Relaxed structures: Ba2AuO2Br

In Ba2AuO2Br, every Ba atom was replaced by Ca or Sr. Each began in the structure of Ba2AuO2Br, and the atoms and the lattice relaxed within its symmetry.

Ba2AuO2Br (R-3m), relaxed in BLYP (our DFT code):
{"group": "R-3m", "cell": {"a": 4.425, "c": 30.887}, "sites": [["Au", "3a", 0, 0, 0], ["Ba", "6c", 0, 0, 0.2468], ["Br", "3b", 0, 0, 0.5], ["O", "6c", 0, 0, 0.0662]]}

Ca2AuO2Br (R-3m), relaxed in BEEF-vdW (VASP):
{"group": "R-3m", "cell": {"a": 3.849, "c": 29.223}, "sites": [["Au", "3a", 0, 0, 0], ["Br", "3b", 0, 0, 0.5], ["Ca", "6c", 0, 0, 0.244], ["O", "6c", 0, 0, 0.0702]]}

Ca2AuO2Br (R-3m), relaxed in BLYP (SIESTA):
{"group": "R-3m", "cell": {"a": 3.866, "c": 29.451}, "sites": [["Au", "3a", 0, 0, 0], ["Br", "3b", 0, 0, 0.5], ["Ca", "6c", 0, 0, 0.2439], ["O", "6c", 0, 0, 0.0705]]}

Sr2AuO2Br (R-3m), relaxed in PBEsol (VASP):
{"group": "R-3m", "cell": {"a": 4.048, "c": 28.812}, "sites": [["Au", "3a", 0, 0, 0], ["Br", "3b", 0, 0, 0.5], ["O", "6c", 0, 0, 0.0693], ["Sr", "6c", 0, 0, 0.2449]]}

Sr2AuO2Br (R-3m), relaxed in BLYP (our DFT code):
{"group": "R-3m", "cell": {"a": 4.15, "c": 29.972}, "sites": [["Au", "3a", 0, 0, 0], ["Br", "3b", 0, 0, 0.5], ["O", "6c", 0, 0, 0.0684], ["Sr", "6c", 0, 0, 0.2456]]}

Sr2AuO2Br (R-3m), relaxed in BEEF-vdW (VASP):
{"group": "R-3m", "cell": {"a": 4.131, "c": 29.78}, "sites": [["Au", "3a", 0, 0, 0], ["Br", "3b", 0, 0, 0.5], ["O", "6c", 0, 0, 0.0687], ["Sr", "6c", 0, 0, 0.2453]]}

Sr2AuO2Br (R-3m), relaxed in r2SCAN+D3(BJ)-ATM (our DFT code):
{"group": "R-3m", "cell": {"a": 4.056, "c": 28.951}, "sites": [["Au", "3a", 0, 0, 0], ["Br", "3b", 0, 0, 0.5], ["O", "6c", 0, 0, 0.0692], ["Sr", "6c", 0, 0, 0.2449]]}

Sr2AuO2Br (R-3m), held on the lattice of Ba2AuO2Br, relaxed in r2SCAN (our DFT code):
{"group": "R-3m", "cell": {"a": 4.34, "c": 29.905}, "sites": [["Au", "3a", 0, 0, 0], ["Br", "3b", 0, 0, 0.5], ["O", "6c", 0, 0, 0.0677], ["Sr", "6c", 0, 0, 0.2481]]}

Sr2AuO2Br (R-3m), held on the lattice of Ba2AuO2Br, relaxed in PBEsol (VASP):
{"group": "R-3m", "cell": {"a": 4.293, "c": 29.538}, "sites": [["Au", "3a", 0, 0, 0], ["Br", "3b", 0, 0, 0.5], ["O", "6c", 0, 0, 0.0681], ["Sr", "6c", 0, 0, 0.2477]]}

Sr2AuO2Br (R-3m), held on the lattice of Ba2AuO2Br, relaxed in BEEF-vdW (VASP):
{"group": "R-3m", "cell": {"a": 4.385, "c": 30.624}, "sites": [["Au", "3a", 0, 0, 0], ["Br", "3b", 0, 0, 0.5], ["O", "6c", 0, 0, 0.0674], ["Sr", "6c", 0, 0, 0.2481]]}

Sr2AuO2Br (R-3m), held on the lattice of Ba2AuO2Br, relaxed in BLYP (SIESTA):
{"group": "R-3m", "cell": {"a": 4.393, "c": 30.786}, "sites": [["Au", "3a", 0, 0, 0], ["Br", "3b", 0, 0, 0.5], ["O", "6c", 0, 0, 0.0678], ["Sr", "6c", 0, 0, 0.2479]]}
